Relaxed point defects in Ru5Rh (Cm)

Each is one defect in a periodic cell, named by the atoms that it adds and removes. Nearby atoms may have rearranged, and its site needn't be the most stable one. Unless it was free, the lattice is the bulk crystal's, which may come from another functional.

One Ru vacancy (Rh10Ru49), relaxed in r2SCAN:
59
Lattice="-9.743 0 -0.004 -3.3776 6.7565 -6.1633 -6.7552 0 -12.3267" pbc="T T T"
Rh -11.682 5.427 -16.779
Ru -9.04 5.41 -16.42
Ru -15.388 2.701 -14.683
Ru -10.498 4.054 -14.705
Ru -15.385 5.438 -14.711
Ru -12.748 2.678 -14.355
Ru -7.898 4.057 -14.374
Ru -12.772 5.41 -14.379
Ru -14.277 1.345 -12.679
Ru -9.412 2.702 -12.664
Ru -14.265 4.051 -12.685
Ru -9.391 5.407 -12.686
Ru -11.645 4.079 -12.354
Ru -6.781 0 -12.31
Ru -11.625 1.342 -12.328
Ru -6.758 2.698 -12.328
Ru -16.497 5.402 -12.345
Rh -13.112 0 -10.593
Rh -8.305 1.33 -10.615
Rh -13.125 2.699 -10.617
Rh -8.268 4.049 -10.606
Rh -13.147 5.403 -10.607
Ru -5.663 1.346 -10.257
Ru -10.531 2.69 -10.258
Ru -5.66 4.055 -10.262
Ru -10.533 5.369 -10.263
Ru -7.147 0 -8.53
Ru -12.008 1.318 -8.547
Ru -7.121 2.702 -8.541
Ru -12.011 4.055 -8.52
Ru -7.13 5.414 -8.536
Ru -14.248 0 -8.227
Ru -9.395 1.346 -8.216
Ru -4.52 2.7 -8.21
Ru -9.37 4.079 -8.191
Ru -4.523 5.406 -8.2
Ru -10.883 0 -6.528
Ru -6.014 1.35 -6.523
Ru -10.888 2.706 -6.521
Ru -6.034 4.054 -6.501
Ru -10.899 5.412 -6.515
Ru -8.24 0 -6.162
Ru -13.119 1.354 -6.182
Ru -8.267 2.678 -6.191
Ru -3.38 4.059 -6.165
Ru -8.247 5.415 -6.164
Rh -4.887 0 -4.459
Rh -9.747 4.058 -4.454
Rh -9.769 1.354 -4.444
Rh -4.89 2.708 -4.442
Ru -2.28 0 -4.101
Ru -7.155 1.388 -4.1
Ru -2.283 2.701 -4.098
Ru -7.154 4.067 -4.095
Ru -8.626 0 -2.373
Ru -3.753 1.343 -2.372
Ru -6.022 0 -2.043
Ru -1.145 1.35 -2.037
Ru -2.627 0 -0.332

One Rh vacancy (Rh9Ru50), relaxed in r2SCAN:
59
Lattice="-9.743 0 -0.004 -3.3776 6.7565 -6.1633 -6.7552 0 -12.3267" pbc="T T T"
Rh -11.643 5.41 -16.776
Ru -9.007 5.426 -16.41
Ru -15.374 2.688 -14.684
Ru -10.506 4.058 -14.701
Ru -15.394 5.412 -14.718
Ru -12.768 2.707 -14.37
Ru -17.624 4.056 -14.387
Ru -12.764 5.408 -14.374
Ru -14.258 1.343 -12.667
Ru -9.4 2.699 -12.682
Ru -14.281 4.068 -12.693
Ru -9.391 5.409 -12.691
Ru -11.639 1.32 -12.299
Ru -6.768 2.703 -12.323
Ru -11.628 4.061 -12.339
Ru -6.761 5.411 -12.324
Rh -8.265 1.347 -10.612
Rh -13.141 2.691 -10.615
Rh -8.274 4.053 -10.608
Rh -13.142 5.41 -10.609
Ru -10.547 0 -10.282
Ru -10.551 2.7 -10.258
Ru -5.657 4.058 -10.267
Ru -10.527 5.408 -10.265
Ru -5.629 1.33 -10.247
Ru -12.016 1.345 -8.555
Ru -7.114 0 -8.546
Ru -7.128 2.699 -8.538
Ru -11.996 4.068 -8.52
Ru -7.143 5.403 -8.515
Ru -14.26 0 -8.269
Ru -9.386 1.348 -8.21
Ru -14.246 2.701 -8.223
Ru -9.39 4.049 -8.207
Ru -4.525 5.41 -8.201
Ru -10.883 0 -6.525
Ru -6.014 1.348 -6.528
Ru -10.903 2.689 -6.53
Ru -6.022 4.057 -6.519
Ru -10.88 5.413 -6.504
Ru -8.247 0 -6.175
Ru -3.384 1.345 -6.161
Ru -8.25 2.696 -6.175
Ru -3.39 4.053 -6.16
Ru -8.262 5.437 -6.136
Rh -9.763 4.065 -4.452
Rh -4.897 0 -4.442
Rh -9.765 1.347 -4.446
Rh -4.896 2.704 -4.445
Ru -2.303 0 -4.087
Ru -7.149 1.348 -4.102
Ru -2.28 2.699 -4.104
Ru -7.173 4.056 -4.094
Ru -8.637 0 -2.367
Ru -3.766 1.353 -2.352
Ru -6.023 0 -2.035
Ru -1.148 1.347 -2.037
Ru -2.658 0 -0.338
Ru -9.731 0 -0.006
